Relaxed surfaces of AuRu3Ag4S8O32 (P-1)

Miller indices refer to the conventional cell with roughly a = 9.6 Å, b = 9.6 Å, c = 7.4 Å, alpha = 86.8°, beta = 88.1°, gamma = 66.1°. A slab's termination, or an adsorbate's site, needn't be the most stable one. Unless it was free, the lattice is the bulk crystal's, which may come from another functional.

A (011) slab (8 Ag, 2 Au, 64 O, 6 Ru and 16 S atoms, net moment 5.2 μB), relaxed in r2SCAN with the first 41 atoms held:
96
Lattice="9.557 0 0 3.6626 11.2398 0 0 0 26.1642" pbc="T T F"
O 1.062 2.703 10.891
S 4.488 3.223 10.907
O 8.864 11.199 10.9
O 3.075 8.88 11.037
O 4.086 11.068 11.069
S 9.23 3.215 11.231
Ru 2.067 1.023 11.379
Ru 6.845 1.023 11.379
Ag 3.898 6.643 11.379
Ag 8.676 6.643 11.379
S 8.123 10.07 11.527
O 3.71 2.217 11.689
O 4.721 4.405 11.721
O 8.489 2.086 11.858
S 3.308 10.063 11.85
O 6.734 10.582 11.867
O 11.464 10.688 12.103
O 9.387 4.284 12.275
O 8.712 9.516 12.712
O 5.828 7.134 13.006
O 10.396 7.271 13.143
O 3.847 9.757 13.158
O 1.411 1.093 13.319
O 6.092 1.197 13.257
O 2.902 6.113 13.578
O 2.286 3.277 13.757
O 7.139 3.288 13.798
O 7.833 6.059 13.759
S 11.157 6.563 14.145
S 6.443 6.539 14.165
Au 4.016 4.344 14.277
Ru 8.794 4.344 14.277
Ag 5.847 9.964 14.277
Ag 10.625 9.964 14.277
S 1.588 2.149 14.389
S 6.432 2.125 14.408
O 9.756 2.629 14.795
O 5.745 5.411 14.797
O 10.45 5.4 14.756
O 5.129 2.575 14.976
O 6.62 7.595 15.235
O 1.765 0.673 7.266
O 6.516 1.045 7.548
O 12.07 10.752 7.614
O 11.543 7.683 7.705
O 6.255 5.498 7.824
O 10.529 5.501 7.767
O 7.379 10.626 7.869
O 6.868 7.824 7.959
S 7.216 0.029 8.309
Ag 6.555 3.304 8.325
Au 3.601 8.902 8.262
S 6.035 11.165 8.319
Ru 8.404 8.951 8.361
Ag 1.818 3.579 8.637
S 10.81 6.694 8.564
S 6.169 6.654 8.707
O 10.025 10.086 8.664
O 4.745 7.095 8.87
O 9.45 7.34 8.92
O 5.268 10.029 8.875
O 2.671 0.886 9.476
O 7.697 0.65 9.605
O 3.949 3.506 9.59
O 11.46 6.402 9.827
O 8.651 3.757 10.031
O 6.756 6.443 10.016
O 7.936 9.018 10.511
O 5.891 2.599 10.656
O 11.462 7.484 15.277
O 7.162 1.412 15.431
O 2.199 1.577 15.567
O 7.544 10.234 15.802
O 12.369 10.307 15.797
O 8.248 4.31 16.265
O 4.669 9.013 16.583
O 4.2 6.177 16.72
O 9.479 9.146 16.667
Ag 4.247 1.473 16.846
O 9.102 6.481 16.917
Ag 9.021 1.744 16.956
S 8.106 9.728 17.05
S 3.469 9.866 17.008
Ru 5.748 7.412 17.084
S 8.282 5.33 17.387
Ru 10.673 7.715 17.353
O 6.86 5.833 17.562
O 7.291 8.656 17.701
O 3.938 10.973 17.828
O 12.122 9.003 17.865
O 8.33 10.798 18.016
S 3.75 6.012 18.176
O 2.281 6.349 18.246
O 8.725 4.694 18.582
O 3.943 4.702 18.695
O 4.618 7.091 18.801

A (001) slab (8 Ag, 2 Au, 64 O, 6 Ru and 16 S atoms, net moment 5.1 μB), relaxed in r2SCAN with the first 38 atoms held:
96
Lattice="9.557 0 0 3.898 8.8159 0 0 0 29.1997" pbc="T T F"
O 10.216 3.825 11.456
O 6.327 6.295 12.206
O 11.203 6.257 12.32
O 4.538 1.882 12.374
O 3.307 3.983 12.377
S 11.38 7.756 12.433
O 9.991 8.385 12.423
S 4.696 3.374 12.458
O 8.037 4.218 12.485
S 6.667 7.751 12.463
O 5.364 8.464 12.595
S 9.438 3.581 12.707
O 9.205 2.155 12.871
O 5.285 3.735 13.715
O 7.427 7.876 13.684
O 11.995 8.07 13.697
O 9.977 4.21 13.893
Ag 0.471 0.694 14.6
Ag 5.249 0.694 14.6
Ag 2.42 5.102 14.6
Ag 7.198 5.102 14.6
O 4.419 5.994 15.307
O 2.401 2.134 15.503
O 6.969 2.328 15.516
O 9.112 6.469 15.485
O 5.192 8.049 16.329
S 4.959 6.623 16.493
O 9.032 1.74 16.605
S 7.73 2.453 16.737
O 6.36 5.986 16.714
S 9.701 6.83 16.742
O 4.406 1.819 16.777
S 3.016 2.448 16.767
O 11.09 6.221 16.822
O 9.858 8.322 16.826
O 3.193 3.947 16.88
O 8.069 3.909 16.994
O 4.181 6.38 17.743
Ag 5.106 0.566 7.549
Ag 6.876 4.641 7.507
O 4.497 5.23 7.957
O 2.277 1.701 8.071
O 6.748 2.186 8.081
O 8.833 6.135 8.087
O 4.653 7.567 8.665
S 4.723 6.18 9.034
O 8.781 1.413 9.127
S 7.537 2.158 9.331
S 9.464 6.476 9.343
S 2.755 2.096 9.358
O 10.84 5.884 9.406
O 9.609 7.985 9.417
O 4.199 1.552 9.473
O 2.855 3.586 9.474
O 6.211 5.913 9.466
O 7.894 3.601 9.642
O 3.925 5.945 10.288
O 6.789 1.645 10.5
O 2.038 1.613 10.55
O 8.746 6.062 10.573
Au 0.349 0.445 10.812
Ru 5.132 0.528 10.923
Ru 2.285 4.913 10.884
Ru 7.089 4.964 10.929
O 5.443 3.816 11.249
O 7.38 8.229 11.245
O 12.067 8.184 11.203
O 8.947 6.407 17.948
O 2.344 2.018 18.008
O 7.033 1.964 17.971
Au 0.752 0.79 18.329
Ru 2.529 5.268 18.273
Ru 7.319 5.277 18.307
Ru 5.42 0.889 18.367
O 12.499 8.539 18.599
O 5.675 4.188 18.666
O 10.452 4.156 18.882
O 7.743 8.659 18.93
O 6.572 6.677 19.529
O 11.35 6.668 19.543
O 3.506 4.29 19.739
O 4.859 2.249 19.799
S 11.733 8.116 19.787
O 6.588 0.105 19.878
S 4.936 3.744 19.882
O 8.268 4.562 19.868
S 7.468 7.751 20.146
S 9.668 4.044 20.153
O 9.419 2.624 20.466
O 8.637 7.214 20.748
Ag 1.281 1.141 20.924
O 12.465 8.171 21.044
O 6.625 8.473 21.111
O 5.423 4.18 21.151
O 10.263 4.737 21.274
Ag 2.796 5.729 21.655

A (11-1) slab (8 Ag, 2 Au, 64 O, 6 Ru and 16 S atoms, net moment 7.1 μB), relaxed in r2SCAN with the first 32 atoms held:
96
Lattice="10.4759 0 0 4.9977 11.2091 0 0 0 24.7479" pbc="T T F"
S 10.427 8.343 10.741
S 5.19 8.397 10.756
Ag 5.327 0.885 11.149
Ag 10.565 0.885 11.149
Ru 7.826 6.49 11.149
Ru 13.064 6.49 11.149
S 10.463 4.583 11.542
S 5.226 4.637 11.556
O 10.449 3.235 12.031
O 11.726 5.267 12.035
O 5.158 3.287 12.054
O 6.506 5.268 12.095
O 9.293 5.344 12.097
O 4.061 5.432 12.103
O 5.221 8.243 12.236
O 10.438 8.158 12.199
O 8.651 11.027 12.512
O 7.786 7.769 12.714
O 11.744 10.977 12.836
O 2.341 1.816 12.904
O 13.023 7.615 12.868
O 14.089 10.45 12.89
O 6.284 10.872 12.889
O 8.355 1.553 12.953
S 2.579 0.436 13.273
S 8.049 0.216 13.404
Ag 2.671 3.909 13.8
Ag 7.909 3.909 13.8
Ru 5.17 9.514 13.8
Au 10.408 9.514 13.8
S 7.768 7.602 14.195
S 13.238 7.382 14.327
O 10.844 2.039 7.091
O 7.762 1.641 7.201
O 2.794 1.616 7.423
O 6.705 5.039 7.504
O 3.727 4.582 7.568
O 9.078 4.643 7.612
O 11.807 4.517 7.716
O 12.957 6.653 7.698
O 8.228 6.914 7.772
S 1.476 1.296 7.877
O 6.185 11.084 7.981
S 2.564 5.285 8.146
S 7.929 5.522 8.081
Ag 7.251 8.982 8.219
Au 5.096 3.19 8.371
Ru 10.371 3.379 8.517
S 7.79 1.424 8.609
Ag 12.903 9.029 8.613
O 8.056 0.068 9.089
O 6.478 1.874 9.269
O 1.179 2.014 9.253
O 8.893 2.301 9.299
O 2.621 5.173 9.645
O 7.895 5.293 9.609
O 10.418 4.724 10.062
O 5.243 4.788 10.116
O 11.606 7.549 10.181
O 6.376 7.649 10.208
O 3.934 7.714 10.244
O 9.154 7.734 10.216
O 10.537 9.695 10.25
O 5.203 9.748 10.262
O 7.468 6.258 14.646
O 2.764 0.218 14.712
O 2.978 5.995 14.699
O 4.058 8.132 14.708
O 6.726 8.56 14.717
O 9.075 8.035 14.761
O 8.012 0.036 14.883
O 12.169 8.006 15.092
O 5.134 10.775 15.346
O 10.341 10.895 15.369
O 9.442 2.401 15.599
O 6.63 2.481 15.605
O 4.192 2.566 15.813
O 10.426 4.575 15.809
O 1.379 2.669 15.941
O 5.489 4.569 15.885
Ag 5.377 6.825 16.273
Ag 10.523 6.825 16.292
S 5.482 3.197 16.371
S 10.477 3.227 16.375
Ru 7.997 1.264 16.479
Ru 2.76 1.362 16.6
S 5.144 10.595 16.838
S 10.358 10.661 16.83
O 10.342 9.283 17.235
O 5.2 9.221 17.258
O 9.396 0.072 17.362
O 1.319 0.16 17.375
O 4.133 0.158 17.399
O 6.554 0.176 17.395
O 5.623 2.993 17.78
O 10.274 3.101 17.787

A (101) slab (8 Ag, 2 Au, 64 O, 6 Ru and 16 S atoms, net moment 5.8 μB), relaxed in r2SCAN with the first 40 atoms held:
96
Lattice="9.6392 0 0 -3.4521 11.3888 0 0 0 25.8551" pbc="T T F"
O 1.546 1.997 11.018
O 0.866 4.808 10.99
O 5.685 4.802 11.001
S 4.957 1.614 11.228
O 6.426 1.993 11.242
S 0.118 1.593 11.252
Ru 2.551 3.782 11.427
Ru 7.371 3.782 11.427
Ag 0.825 9.476 11.427
Ag 5.645 9.476 11.427
O -1.324 5.57 11.611
S 0.146 5.949 11.626
S 4.985 5.97 11.601
O 3.557 5.566 11.835
O -0.582 2.761 11.852
O 4.237 2.755 11.864
O 4.832 0.403 12.087
O 0.122 0.491 12.298
O 5.554 6.487 12.812
O -2.37 8.818 12.917
O 2.923 9.162 12.882
O 0.568 6.25 12.974
O 2.069 3.804 13.402
O 7.108 3.923 13.383
O -0.178 9.576 13.614
O 2.736 1.509 13.773
O 4.901 10.062 13.924
O 7.629 1.618 13.997
S -1.577 9.406 13.975
S 3.459 9.651 14.126
Au 4.484 0.456 14.263
Ru 9.303 0.456 14.263
Ag 2.758 6.151 14.263
Ag 7.577 6.151 14.263
S 2.056 2.65 14.399
O -2.114 10.683 14.529
O 0.614 2.24 14.602
S 7.092 2.896 14.55
O 2.779 10.793 14.752
O 5.693 2.726 14.911
O 2.537 4.416 7.174
O 7.027 4.383 7.217
O -0.977 8.412 7.68
O -1.931 10.607 7.887
O 3.215 10.554 7.901
O 3.748 8.199 8.136
O -0.516 5.205 8.184
Au 0.571 7.186 8.346
O 6.326 8.712 8.255
S 2.962 4.914 8.435
S 7.701 4.875 8.374
O 4.433 5.357 8.359
S -1.883 9.279 8.491
Ru 5.326 7.089 8.637
Ag 7.147 1.237 8.776
S 3.128 9.427 8.826
Ag 2.448 0.938 8.957
O 2.226 6.057 9.005
O 7.054 6.094 9
O 1.695 9.053 9.074
O 7.659 3.737 9.446
O 2.96 3.776 9.455
O 4.558 1.318 9.861
O -1.615 9.274 9.916
O 9.205 1.066 10.029
O 3.785 9.703 10.1
O 4.959 7.111 10.563
O 0.255 7.15 10.805
O -1.58 8.337 15.138
O 3.465 8.472 15.093
O 7.86 3.469 15.633
O 2.574 3.138 15.663
O 5.255 6.292 15.7
O -0.146 5.914 15.798
O 8.886 0.401 16.226
O 4.187 0.556 16.487
O 1.916 6.918 16.518
O 1.306 9.589 16.48
O 6.091 9.472 16.604
Ag 4.653 3.17 16.932
Ag 0.16 3.351 16.871
S 0.556 6.377 16.979
Ru 2.963 8.586 17.029
S 5.381 6.407 17.14
Ru -1.812 8.539 17.06
O -0.888 10.304 17.136
S 5.435 10.658 17.25
S 0.589 10.662 17.253
O 6.787 6.924 17.504
O 3.998 10.265 17.477
O -0.157 7.539 17.647
O 4.428 7.427 17.735
O 5.22 5.163 17.876
O 0.777 5.325 17.962
O 6.048 11.106 18.454
O 1.021 10.783 18.607
